Relaxed structures from a DFT study of these cases:
- an O vacancy with 2 N in place of 2 O beside it near the interface of amorphous Al2O3 on amorphous InGaZnO4
- an O vacancy near the interface of amorphous Al2O3 on amorphous InGaZnO4

They can include metastable forms and reference structures, such as a clean host or a free molecule. Learned potentials proposed many of the starting structures, and made any amorphous part.

A periodic cell (Al52Ga20In20N2O155Zn20, charge +1, net moment 1 μB), relaxed in r2SCAN:
269
Lattice="11 0 0 0 11 0 0 0 25.6374" pbc="T T T"
O 7.6 9.494 0.239
O 0.297 9.929 0.236
Ga 8.293 3.742 0.355
In 2.583 3.964 0.523
O 5.717 7.181 0.646
Zn 6.964 0.257 0.728
Zn 3.592 0.553 0.721
Ga 5.707 5.303 1.099
O 8.981 5.323 1.098
In 3.595 7.526 1.089
O 1.412 7.731 1.135
In 9.435 9.112 1.092
O 5.904 3.24 1.195
In 10.962 6.154 1.196
O 3.854 5.397 1.335
O 9.09 2.652 1.634
O 3.372 9.81 1.598
O 3.116 2.224 1.651
Zn 10.992 2.892 1.675
O 0.417 0.969 1.767
Zn 1.494 9.665 1.835
O 0.94 4.472 2.186
O 5.81 0.312 2.347
O 9.664 7.538 2.537
O 8.805 10.603 2.514
Ga 5.819 2.134 2.602
O 6.41 5.563 2.877
Zn 8.459 5.809 2.963
Ga 10.38 0.319 3.135
O 4.344 7.707 3.089
Ga 2.87 2.05 3.447
Zn 8.875 2.864 3.546
O 0.414 9.729 3.474
In 4.325 9.899 3.483
O 1.084 6.715 3.684
O 7.172 2.093 3.854
O 4.614 2.717 3.905
Zn 4.993 4.729 3.998
Ga 1.342 4.872 3.979
Ga 10.771 7.977 3.959
O 2.961 0.386 4.16
In 7.436 10.962 4.229
O 9.354 4.558 4.262
Zn 2.903 7.129 4.26
In 6.076 7.348 4.293
O 1.633 3.007 4.35
O 10.095 1.468 4.533
O 6.082 9.416 4.456
O 3.203 5.198 4.59
O 7.962 6.916 5.003
Zn 1.628 10.211 4.973
O 2.99 8.86 5.085
Ga 5.706 2.453 5.53
Zn 0.1 2.906 5.628
O 6.171 4.256 5.553
O 8.803 10.145 5.606
O 10.687 8.138 5.749
O 0.82 4.895 5.884
O 6.59 0.946 6.002
In 8.284 5 5.971
O 5.066 6.82 6.1
In 2.76 4.08 6.404
O 4.112 2.381 6.592
In 8.692 8.271 6.6
In 9.802 0.537 6.744
Zn 0.278 6.527 6.711
O 0.893 10.777 6.672
In 3.915 8.317 6.888
Zn 2.728 0.928 7.011
O 9.667 2.66 7.041
O 1.469 2.54 7.149
O 4.173 10.405 7.291
Zn 5.637 5.389 7.354
O 9.407 6.302 7.369
O 1.792 7.655 7.504
O 6.961 8.833 7.709
Ga 0.816 9.245 7.729
In 6.359 10.864 7.72
O 7.408 4.47 7.81
O 3.965 4.535 8.101
O 8.37 0.453 8.345
O 10.08 9.043 8.342
In 8.019 2.608 8.56
Ga 4.307 2.704 8.571
O 5.988 1.929 8.679
In 0.167 3.08 8.716
O 3.26 1.147 9.04
Zn 8.549 5.541 9.015
O 4.145 8.319 9.024
O 1.899 9.738 9.249
Ga 3.823 10.22 9.179
O 10.868 1.069 9.257
O 5.837 6.115 9.256
Zn 2.203 7.655 9.489
In 6.243 8.154 9.537
O 9.447 3.882 9.656
Zn 1.553 0.534 9.906
O 1.642 3.932 9.912
Ga 9.869 8.037 9.889
O 5.616 10.388 9.872
O 0.338 7.002 10.096
O 8.224 7.18 10.069
Ga 4.507 5.267 10.18
In 9.33 0.225 10.341
O 4.351 3.399 10.444
Zn 5.994 1.386 10.566
O 7.929 1.753 10.639
O 3.003 6.374 10.708
Ga 2.681 3.015 11.198
O 9.682 9.368 11.185
In 0.96 5.43 11.274
O 2.093 1.329 11.552
O 3.388 9.306 11.747
In 9.103 3.026 11.82
Zn 7.381 6.519 11.787
O 5.206 5.864 11.929
Ga 4.143 7.463 11.895
O 5.91 8.358 11.957
O 0.014 3.607 12.096
O 7.924 4.755 12.137
Zn 5.074 10.246 12.168
O 5.237 1.125 12.267
O 10.074 0.893 12.385
O 2.504 4.131 12.693
Ga 0.853 1.068 12.865
Ga 9.804 8.912 12.975
O 8.299 7.762 13.19
Zn 4.149 4.896 13.332
O 0.474 5.703 13.307
O 0.549 8.3 13.316
Ga 2.313 9.114 13.273
O 3.241 7.373 13.479
Al 0.874 3.995 13.645
Ga 6.052 1.927 13.672
Al 7.276 4.213 13.653
N 7.934 2.464 13.751
O 5.584 3.72 13.767
Ga 6.685 8.436 13.764
O 1.511 10.694 13.873
O 6.309 10.189 14.044
O 0.948 2.305 14.159
Al 0.663 6.932 14.479
O 9.512 9.953 14.471
In 9.189 1.036 14.618
N 7.423 5.566 14.894
O 3.108 9.258 15.103
O 5.752 7.605 15.231
O 4.099 5.702 15.275
Al 3.598 7.527 15.293
O 5.375 1.417 15.385
O 0.87 4.332 15.521
O 10.24 7.232 15.469
O 1.952 6.775 15.642
Al 1.89 10.427 15.634
Al 6.194 10.877 15.661
O 3.069 3.333 15.815
Al 5.768 5.74 15.831
Al 1.306 2.541 15.912
Al 8.707 6.467 15.882
Al 9.839 8.962 15.913
Al 2.494 5.04 15.99
O 7.844 0.224 16.23
O 10.36 2.078 16.159
O 2.05 1 16.342
O 8.234 8.195 16.329
Al 4.588 2.705 16.383
O 0.407 9.67 16.397
O 5.676 4.11 16.705
O 5.544 9.706 16.792
Al 9.469 3.323 16.948
O 8.825 4.978 16.896
Al 6.565 8.2 16.941
O 7.831 2.712 17.345
O 3.945 7.654 17.26
O 6.621 6.346 17.394
Al 7.159 4.347 17.616
O 2.697 10.158 17.695
Al 7.837 1.023 17.805
O 2.531 5.21 17.781
Al 4.174 9.307 17.822
O 4.23 1.911 17.926
Al 2.552 1.048 18.138
O 1.365 2.643 18.053
Al 0.951 9.562 18.116
Al 2.761 6.864 18.319
O 1.361 7.88 18.512
O 10.036 3.379 18.619
O 6.418 0.455 18.655
O 9.329 0.763 18.735
Al 1.312 4.323 18.715
O 6.808 8.478 18.717
O 10.233 9.053 18.693
O 0.863 0.229 18.876
Al 10.858 1.802 18.879
O 0.101 5.599 18.873
Al 7.225 6.759 19.149
O 7.487 4.721 19.323
O 8.978 6.735 19.276
Al 10.724 7.357 19.267
Al 9.444 4.956 19.369
Al 5.071 1.481 19.481
O 4.555 9.31 19.612
Al 9.488 10.272 19.709
Al 6.375 9.931 19.811
O 3.288 0.867 19.906
O 3.469 6.71 19.938
O 5.961 6.363 20.342
O 5.978 2.779 20.447
O 1.97 4.226 20.387
O 7.984 10.197 20.534
O 0.478 1.931 20.562
Al 4.861 7.746 20.739
Al 1.014 0.18 20.777
Al 6.148 4.601 20.816
O 2.059 9.712 20.838
O 5.534 0.33 20.89
O 0.14 7.391 20.995
Al 3.759 10.435 20.968
O 9.803 4.668 21.055
Al 2.999 5.494 21.122
O 10.445 10.418 21.135
O 6.223 8.758 21.438
Al 1.371 3.011 21.559
O 4.409 4.562 21.666
Al 6.59 1.634 21.831
Al 1.669 8.155 21.794
Al 0.094 5.766 21.921
O 3.64 8.251 21.998
O 1.874 6.291 22.21
Al 7.593 9.608 22.159
O 8.257 2.331 22.267
O 7.19 4.861 22.313
O 2.745 2.433 22.542
Al 8.843 4.169 22.462
O 1.056 0.43 22.578
O 0.546 4.022 22.699
O 3.881 10.899 22.785
Al 10.618 10.244 22.917
O 6.982 0.094 23.01
Al 4.175 3.372 22.964
O 9.066 9.074 23.005
O 5.632 2.396 23.144
O 9.809 5.945 23.159
O 0.76 8.829 23.28
Al 2.512 0.838 23.361
O 5.025 6.435 23.573
Al 4.164 7.915 23.64
Al 6.58 5.769 23.73
Al 9.288 7.472 23.809
Al 5.362 10.825 23.775
Al 8.718 1.718 23.89
O 10.018 0.538 24.197
O 9.335 3.532 24.204
O 7.584 7.173 24.203
O 5.391 9.116 24.254
Al 0.112 3.956 24.376
O 4.088 3.49 24.72
O 2.847 8.065 24.765
O 2.177 0.553 25.017
Al 5.741 2.651 25.047
Al 1.06 8.395 25.03
O 6.707 4.604 25.096
O 5.216 0.82 25.244
O 7.524 1.952 25.198
O 1.011 5.176 25.241
Al 6.585 8.234 25.228
O 10.274 7.684 25.266
O 0.594 2.589 25.371
Al 0.467 0.76 25.538

A periodic cell (Al52Ga20In20N2O155Zn20, charge +2), relaxed in r2SCAN:
269
Lattice="11 0 0 0 11 0 0 0 25.6374" pbc="T T T"
O 7.569 9.496 0.21
O 0.268 9.925 0.236
Ga 8.296 3.763 0.305
In 2.574 3.958 0.497
Zn 6.955 0.268 0.685
Zn 3.543 0.543 0.667
O 5.69 7.204 0.655
In 9.4 9.096 1.041
Ga 5.689 5.315 1.066
O 8.968 5.34 1.085
In 3.566 7.522 1.083
O 1.382 7.729 1.141
O 5.841 3.237 1.165
In 10.944 6.152 1.162
O 3.836 5.392 1.335
O 3.083 2.202 1.643
O 9.081 2.67 1.599
Zn 10.985 2.906 1.63
O 3.322 9.835 1.611
O 0.408 0.981 1.733
Zn 1.445 9.654 1.841
O 0.922 4.487 2.184
O 5.811 0.292 2.358
O 8.763 10.624 2.437
O 9.623 7.561 2.534
Ga 5.759 2.128 2.557
O 6.382 5.579 2.857
Zn 8.431 5.837 2.927
Ga 10.339 0.323 3.055
O 4.265 7.721 3.1
Ga 2.821 2.029 3.435
Zn 8.821 2.903 3.485
O 0.369 9.75 3.496
In 4.239 9.902 3.502
O 1.013 6.733 3.737
O 7.124 2.122 3.814
O 4.569 2.706 3.882
Zn 4.95 4.717 3.925
Ga 1.317 4.892 3.973
Ga 10.699 8.008 3.976
In 7.337 10.934 4.096
O 2.891 0.389 4.219
O 9.339 4.569 4.246
Zn 2.832 7.149 4.271
In 5.999 7.344 4.28
O 1.627 3.029 4.366
O 10.081 1.483 4.461
O 5.981 9.414 4.501
O 3.186 5.221 4.57
O 7.902 6.93 4.972
Zn 1.553 10.203 5.037
O 2.917 8.853 5.153
O 8.723 10.053 5.435
Ga 5.729 2.454 5.463
O 6.136 4.275 5.509
Zn 0.105 2.959 5.622
O 10.638 8.166 5.788
O 6.626 0.942 5.945
O 0.835 4.908 5.921
In 8.231 5.025 5.917
O 5.064 6.858 6.146
In 9.729 0.536 6.416
In 2.794 4.06 6.361
O 4.156 2.348 6.573
In 8.62 8.249 6.553
Zn 0.257 6.548 6.708
O 0.781 10.762 6.744
In 3.852 8.305 6.935
Zn 2.76 0.931 7.032
O 9.751 2.594 7.018
O 1.515 2.508 7.148
Zn 5.624 5.383 7.34
O 9.359 6.336 7.348
O 4.145 10.417 7.326
O 1.714 7.684 7.634
In 6.323 10.85 7.643
O 7.413 4.43 7.758
O 7.031 8.864 7.812
Ga 0.789 9.294 7.889
O 8.429 0.425 8.12
O 3.98 4.515 8.053
In 8.074 2.558 8.437
Ga 4.38 2.708 8.524
O 6.057 1.881 8.62
In 0.262 3.054 8.714
O 10.116 9.09 8.692
Zn 8.514 5.547 8.97
O 3.275 1.2 9.121
O 4.16 8.335 9.054
Ga 3.824 10.243 9.223
O 5.952 6.101 9.261
O 1.916 9.817 9.342
O 9.464 3.846 9.528
Zn 2.253 7.561 9.576
In 6.281 8.143 9.612
O 10.823 1.302 9.852
O 5.62 10.412 9.902
In 9.319 10.883 9.947
O 1.64 3.909 10.025
Zn 1.571 0.556 10.095
O 8.347 7.085 10.199
Ga 10.017 7.927 10.194
Ga 4.716 5.242 10.301
O 4.531 3.379 10.384
O 0.512 6.938 10.434
Zn 6.085 1.354 10.52
O 8.031 1.485 10.592
O 3.226 6.354 10.756
Ga 2.842 3 11.149
In 9.372 2.824 11.448
O 9.795 9.406 11.361
In 1.203 5.317 11.637
O 2.106 1.418 11.718
Zn 7.561 6.268 11.847
O 3.4 9.289 11.791
Ga 4.246 7.478 11.926
O 5.953 8.402 11.903
O 5.473 5.867 12.01
O 7.997 4.358 12.054
Zn 5.116 10.221 12.144
O 5.088 1.141 12.154
O 10.927 3.701 12.329
O 2.838 4.158 12.576
O 9.956 1.108 12.908
Ga 0.857 1.298 13.041
O 8.373 7.716 13.164
Ga 9.839 8.93 13.16
Ga 2.323 9.146 13.291
Zn 4.271 5.057 13.412
O 0.607 8.298 13.439
O 3.359 7.275 13.497
O 0.511 5.652 13.644
Ga 5.246 2.012 13.652
Al 7.575 4.152 13.7
Ga 6.771 8.408 13.715
O 5.883 3.655 13.835
O 1.55 10.791 13.893
O 6.302 10.167 13.977
Al 10.923 4.067 14.134
O 0.758 2.483 14.402
Al 0.699 7.007 14.662
O 9.534 9.819 14.742
N 9.004 3.912 14.899
In 9.539 0.892 14.954
N 7.856 5.389 14.978
O 3.179 9.227 15.035
O 5.942 7.481 15.172
O 4.229 5.659 15.331
Al 3.7 7.483 15.308
O 5.181 1.392 15.356
Al 2.035 10.454 15.63
Al 6.193 10.899 15.579
O 2.06 6.753 15.696
O 3.063 3.392 15.774
Al 5.939 5.629 15.829
O 10.371 7.23 15.77
O 0.628 4.295 16.02
O 7.782 0.469 16.13
Al 1.365 2.546 16.103
Al 2.453 5.039 16.067
Al 8.824 6.465 16.134
O 2.236 1.028 16.301
Al 9.946 8.923 16.291
O 8.281 8.171 16.448
O 0.583 9.692 16.367
O 10.49 1.9 16.546
Al 4.557 2.763 16.462
O 5.776 4.037 16.726
O 5.608 9.683 16.703
Al 9.657 3.531 16.785
Al 6.592 8.153 16.926
O 8.937 5.143 17.332
O 3.998 7.658 17.251
O 8.029 2.815 17.44
O 6.645 6.316 17.388
Al 7.236 4.35 17.707
O 2.832 10.184 17.654
Al 7.856 1.132 17.804
O 2.526 5.202 17.832
Al 4.285 9.299 17.831
O 4.29 1.949 17.957
O 1.538 2.599 18.044
Al 1.105 9.597 18.07
Al 2.639 1.061 18.156
Al 2.776 6.867 18.323
O 10.199 9.082 18.413
O 10.325 3.502 18.547
O 1.413 7.949 18.538
O 6.443 0.472 18.618
O 9.329 0.751 18.708
Al 10.883 1.783 18.676
Al 1.157 4.308 18.662
O 6.729 8.468 18.702
O 0.915 0.21 18.805
O 0.13 5.751 18.876
Al 9.467 5.063 19.245
Al 7.216 6.778 19.21
Al 10.73 7.433 19.259
O 7.453 4.78 19.403
O 8.96 6.867 19.361
Al 5.114 1.5 19.5
O 4.559 9.333 19.625
Al 9.486 10.247 19.616
Al 6.38 9.939 19.812
O 3.338 0.883 19.897
O 3.469 6.728 19.941
O 1.883 4.238 20.346
O 0.454 1.903 20.446
O 5.942 6.397 20.391
O 5.995 2.796 20.451
O 8.008 10.144 20.488
Al 0.994 0.187 20.711
Al 6.143 4.625 20.828
Al 4.84 7.761 20.761
O 2.078 9.744 20.819
O 5.58 0.344 20.879
O 9.784 4.72 20.96
O 0.131 7.485 20.982
O 10.47 10.329 21.032
Al 3.764 10.459 20.955
Al 2.953 5.471 21.067
O 6.205 8.788 21.449
Al 1.295 2.997 21.485
O 4.376 4.563 21.641
Al 6.605 1.661 21.83
Al 0.065 5.794 21.831
Al 1.672 8.176 21.775
O 3.615 8.258 22.01
Al 7.597 9.62 22.137
O 8.27 2.347 22.249
O 1.835 6.287 22.16
O 7.189 4.858 22.322
Al 8.873 4.204 22.404
O 1.003 0.454 22.514
O 2.688 2.45 22.499
O 0.449 3.987 22.643
O 3.87 10.934 22.756
Al 4.135 3.364 22.926
Al 10.609 10.236 22.851
O 6.991 0.105 23.002
O 9.07 9.084 22.978
O 5.606 2.396 23.128
O 9.791 5.954 23.097
Al 2.466 0.848 23.303
O 0.769 8.859 23.268
O 5.02 6.445 23.595
Al 4.141 7.916 23.644
Al 6.577 5.774 23.718
Al 5.352 10.838 23.747
Al 9.276 7.473 23.769
Al 8.712 1.732 23.872
O 10.007 0.538 24.169
O 9.318 3.552 24.204
O 7.575 7.183 24.193
O 5.357 9.132 24.244
Al 0.105 3.948 24.337
O 4.057 3.482 24.689
O 2.824 8.06 24.773
O 2.141 0.533 24.96
Al 5.711 2.649 25.022
Al 1.041 8.406 25.014
O 6.694 4.625 25.103
O 5.198 0.817 25.236
O 7.504 1.964 25.176
O 1 5.163 25.218
O 10.266 7.675 25.231
Al 6.552 8.237 25.203
O 0.589 2.587 25.343
Al 0.438 0.754 25.496

A periodic cell (Al52Ga20In20N2O155Zn20, charge +2), relaxed in r2SCAN:
269
Lattice="11 0 0 0 11 0 0 0 25.6374" pbc="T T T"
O 7.598 9.492 0.241
O 0.294 9.928 0.235
Ga 8.294 3.739 0.34
In 2.585 3.959 0.52
O 5.705 7.174 0.617
Zn 6.955 0.251 0.729
Zn 3.575 0.549 0.703
Ga 5.707 5.303 1.093
O 8.98 5.324 1.075
In 3.597 7.526 1.079
O 1.418 7.729 1.126
In 9.435 9.113 1.084
O 5.908 3.24 1.196
In 10.964 6.154 1.177
O 3.854 5.394 1.337
O 9.088 2.655 1.63
O 3.369 9.818 1.607
O 3.12 2.215 1.653
Zn 10.99 2.897 1.663
O 0.415 0.973 1.764
Zn 1.489 9.659 1.831
O 0.941 4.476 2.183
O 5.83 0.311 2.374
O 9.662 7.538 2.531
O 8.806 10.601 2.52
Ga 5.821 2.138 2.605
O 6.411 5.572 2.876
Zn 8.456 5.811 2.934
Ga 10.379 0.324 3.132
O 4.347 7.711 3.09
Ga 2.872 2.041 3.448
Zn 8.873 2.869 3.537
O 0.416 9.735 3.475
In 4.317 9.902 3.493
O 1.073 6.723 3.699
O 7.168 2.107 3.87
O 4.614 2.721 3.913
Zn 4.998 4.731 3.988
Ga 1.351 4.878 3.97
Ga 10.758 7.989 3.958
O 2.963 0.392 4.201
O 9.352 4.568 4.243
Zn 2.891 7.144 4.242
In 7.416 10.959 4.215
In 6.062 7.351 4.319
O 1.655 3.018 4.36
O 10.103 1.475 4.539
O 6.061 9.418 4.49
O 3.217 5.218 4.595
O 7.955 6.938 5.013
Zn 1.619 10.2 4.986
O 2.991 8.856 5.102
Ga 5.72 2.458 5.527
Zn 0.11 2.92 5.626
O 6.172 4.265 5.568
O 8.78 10.147 5.603
O 10.693 8.178 5.754
O 0.834 4.897 5.878
In 8.279 5.014 5.943
O 6.594 0.952 6.013
O 5.099 6.821 6.169
In 2.771 4.08 6.386
O 4.127 2.406 6.62
In 8.689 8.282 6.606
In 9.784 0.557 6.705
Zn 0.311 6.548 6.666
O 0.877 10.785 6.685
In 3.902 8.309 6.908
Zn 2.734 0.918 7.007
O 9.681 2.675 7.051
O 1.488 2.547 7.155
O 9.448 6.304 7.308
O 4.183 10.392 7.315
Zn 5.676 5.375 7.382
O 1.776 7.675 7.517
Ga 0.774 9.256 7.741
In 6.359 10.867 7.726
O 7.436 4.508 7.826
O 6.977 8.842 7.752
O 3.963 4.567 8.136
O 8.375 0.469 8.339
O 10.052 9.05 8.399
In 8.026 2.619 8.556
Ga 4.296 2.675 8.586
O 5.995 1.945 8.695
In 0.187 3.06 8.72
Zn 8.718 5.542 8.944
O 3.249 1.121 9.035
O 4.165 8.291 9.05
Ga 3.826 10.198 9.202
O 10.879 1.067 9.286
O 1.892 9.725 9.265
O 5.83 6.043 9.44
Zn 2.115 7.69 9.503
In 6.262 8.17 9.577
O 9.469 3.878 9.677
Zn 1.561 0.524 9.926
O 1.633 3.947 9.941
Ga 9.783 8.02 9.935
O 5.607 10.411 9.914
O 8.181 7.098 10.035
Ga 4.26 5.234 10.053
O 0.257 6.985 10.096
In 9.331 0.196 10.325
O 4.291 3.374 10.436
Zn 6.005 1.396 10.578
O 7.944 1.755 10.643
O 2.891 6.4 10.695
Ga 2.646 3.011 11.243
Zn 6.896 5.841 11.193
O 9.518 9.329 11.244
In 0.864 5.424 11.282
O 2.106 1.309 11.576
O 3.424 9.317 11.739
In 9.112 2.998 11.833
O 5.029 5.752 11.894
Ga 4.107 7.433 11.858
O 5.902 8.273 11.86
O 0.018 3.579 12.113
Zn 5.07 10.299 12.172
O 5.263 1.205 12.299
O 8.003 4.806 12.284
O 10.106 0.811 12.373
O 2.501 4.093 12.759
Ga 0.872 1.04 12.888
Ga 9.895 8.991 13.022
O 0.625 8.303 13.222
O 0.427 5.689 13.323
Ga 2.377 9.133 13.277
Zn 4.157 4.834 13.4
O 3.27 7.38 13.48
O 8.414 7.762 13.485
Ga 6.647 8.358 13.581
Ga 6.092 1.997 13.701
Al 0.862 3.979 13.677
N 8 2.426 13.778
Al 7.469 4.188 13.821
O 5.736 3.842 13.908
O 6.281 10.112 13.934
O 1.589 10.699 13.901
O 0.863 2.275 14.191
Al 0.709 6.961 14.431
In 9.247 0.992 14.613
O 9.681 9.98 14.55
Al 8.638 6.997 15.094
O 6.008 7.434 15.121
O 3.176 9.244 15.108
N 7.8 5.345 15.267
O 4.144 5.712 15.3
Al 3.572 7.494 15.309
O 5.374 1.373 15.355
O 10.316 7.348 15.421
O 0.888 4.308 15.529
O 1.958 6.74 15.617
Al 6.197 10.801 15.565
Al 1.978 10.43 15.662
O 3.084 3.314 15.778
Al 1.3 2.53 15.939
Al 5.838 5.677 15.856
Al 2.518 5.017 15.985
Al 9.948 9.023 16.061
O 7.821 0.184 16.173
O 10.345 1.994 16.201
O 8.285 8.316 16.276
O 2.1 1.01 16.356
Al 4.565 2.638 16.387
O 0.535 9.678 16.44
O 8.454 4.745 16.484
O 5.615 4.061 16.727
O 5.583 9.607 16.699
Al 9.31 3.192 16.852
Al 6.657 8.152 16.925
O 3.944 7.642 17.228
O 7.714 2.581 17.393
O 6.553 6.337 17.418
Al 7.046 4.2 17.681
O 2.772 10.155 17.711
Al 7.785 0.894 17.789
O 2.578 5.201 17.772
Al 4.246 9.281 17.803
O 4.221 1.887 17.949
O 1.331 2.661 18.024
Al 2.562 1.022 18.159
Al 1.037 9.544 18.157
Al 2.811 6.848 18.329
O 9.903 3.394 18.491
O 1.389 7.84 18.515
O 6.36 0.355 18.638
O 10.249 9.024 18.617
O 9.314 0.708 18.688
Al 1.376 4.319 18.708
O 6.865 8.46 18.702
O 0.876 0.24 18.839
Al 10.811 1.814 18.803
O 0.123 5.538 18.884
Al 7.234 6.716 19.109
O 8.996 6.672 19.209
Al 10.734 7.308 19.223
O 7.498 4.684 19.307
Al 9.456 4.913 19.387
Al 5.059 1.429 19.503
O 4.582 9.259 19.601
Al 9.495 10.228 19.677
Al 6.386 9.881 19.822
O 3.276 0.829 19.935
O 3.503 6.682 19.95
O 5.992 6.336 20.338
O 5.978 2.751 20.434
O 2.007 4.199 20.381
O 0.438 1.955 20.5
O 7.999 10.182 20.525
Al 1.016 0.198 20.729
Al 6.143 4.579 20.83
Al 4.892 7.712 20.75
O 2.025 9.687 20.775
O 5.543 0.296 20.902
O 0.118 7.372 20.964
Al 3.747 10.355 20.984
O 9.807 4.627 21.06
Al 3.012 5.473 21.131
O 10.46 10.402 21.092
O 6.25 8.731 21.437
Al 1.357 2.991 21.538
O 4.421 4.541 21.676
Al 6.595 1.611 21.826
Al 1.643 8.152 21.759
Al 0.094 5.757 21.912
O 3.65 8.317 21.965
O 1.878 6.306 22.184
Al 7.607 9.601 22.157
O 8.253 2.321 22.262
O 7.188 4.844 22.317
O 1.055 0.447 22.526
O 2.737 2.426 22.528
Al 8.836 4.152 22.467
O 0.567 4.025 22.688
O 3.873 10.89 22.787
Al 10.624 10.245 22.882
O 7.001 0.087 23.014
Al 4.172 3.343 22.96
O 9.083 9.071 22.992
O 5.623 2.358 23.141
O 9.809 5.94 23.146
Al 2.503 0.832 23.34
O 0.77 8.84 23.257
O 5.028 6.474 23.497
Al 4.162 7.952 23.616
Al 6.568 5.778 23.716
Al 9.289 7.467 23.8
Al 5.365 10.844 23.768
Al 8.713 1.699 23.881
O 10.03 0.534 24.176
O 9.341 3.522 24.195
O 7.583 7.176 24.194
O 5.395 9.132 24.248
Al 0.12 3.95 24.364
O 4.09 3.481 24.715
O 2.85 8.073 24.752
O 2.164 0.544 24.996
Al 5.741 2.649 25.048
Al 1.062 8.402 25.015
O 6.692 4.608 25.084
O 7.526 1.954 25.193
O 1.017 5.17 25.233
Al 6.584 8.24 25.216
O 5.219 0.817 25.256
O 10.282 7.684 25.252
O 0.597 2.587 25.367
Al 0.461 0.757 25.531
